Relaxed point defects in Y4AlSe2 (Cmcm)

Each is one defect in a periodic cell, named by the atoms that it adds and removes. Nearby atoms may have rearranged, and its site needn't be the most stable one. Unless it was free, the lattice is the bulk crystal's, which may come from another functional.

One Se vacancy (Al10Se19Y40), relaxed in r2SCAN+rVV10:
69
Lattice="-9.9814 -6.6722 0 0 -13.3445 0 -19.9628 -13.3445 13.7555" pbc="T T T"
Y -3.977 -13.216 0.136
Y -6.005 -6.543 0.136
Y -9.981 -19.85 0.156
Y -8.074 -13.311 0.197
Y -1.908 -6.639 0.197
Se -5.966 -15.105 0.785
Se -8.002 -8.432 0.792
Se -4.015 -8.433 0.785
Se -1.979 -1.76 0.792
Y -11.92 -16.841 1.666
Y -8.043 -16.841 1.666
Y -9.981 -10.263 1.703
Y -6.005 -10.246 1.695
Y -3.977 -3.574 1.695
Al -13.939 -18.579 3.249
Al -6.024 -5.234 3.249
Al -9.981 -18.604 3.257
Al -11.967 -11.944 3.325
Al -7.996 -11.944 3.325
Y -13.993 -14.17 3.441
Y -9.981 -14.214 3.361
Y -5.97 -14.17 3.441
Y -11.977 -20.862 3.459
Y -7.986 -7.517 3.459
Y -15.968 -17.078 5.131
Y -11.971 -17.069 5.115
Y -7.992 -17.069 5.115
Y -13.976 -10.406 5.131
Y -9.981 -10.39 5.148
Se -15.971 -21.909 6.04
Se -13.973 -15.237 6.04
Se -9.981 -15.225 6.028
Se -17.962 -15.236 6.062
Se -11.982 -8.564 6.062
Y -17.967 -20.154 7.077
Y -13.974 -20.156 7.09
Y -19.963 -13.477 7.083
Y -15.97 -13.484 7.09
Y -11.977 -13.482 7.077
Se -17.965 -24.908 7.656
Se -19.963 -18.258 7.68
Se -15.972 -18.248 7.669
Se -11.979 -18.236 7.656
Se -13.972 -11.576 7.669
Y -19.963 -23.101 8.59
Y -15.957 -23.106 8.579
Y -21.953 -16.442 8.591
Y -17.972 -16.442 8.591
Y -13.987 -16.433 8.579
Al -23.94 -28.085 10.197
Al -21.973 -21.443 10.185
Al -17.953 -21.443 10.185
Al -19.963 -14.723 10.189
Al -15.985 -14.741 10.197
Y -21.959 -25.814 10.337
Y -23.959 -19.184 10.337
Y -15.967 -19.184 10.337
Y -17.966 -12.47 10.337
Y -19.963 -19.209 10.354
Y -25.921 -29.657 12.029
Y -23.986 -22.985 12.029
Y -21.942 -16.289 12.026
Y -17.984 -16.289 12.026
Y -19.963 -22.848 12.144
Se -27.947 -31.446 12.923
Se -21.96 -24.774 12.923
Se -19.963 -18.136 12.937
Se -26.008 -24.839 12.951
Se -23.899 -18.167 12.951
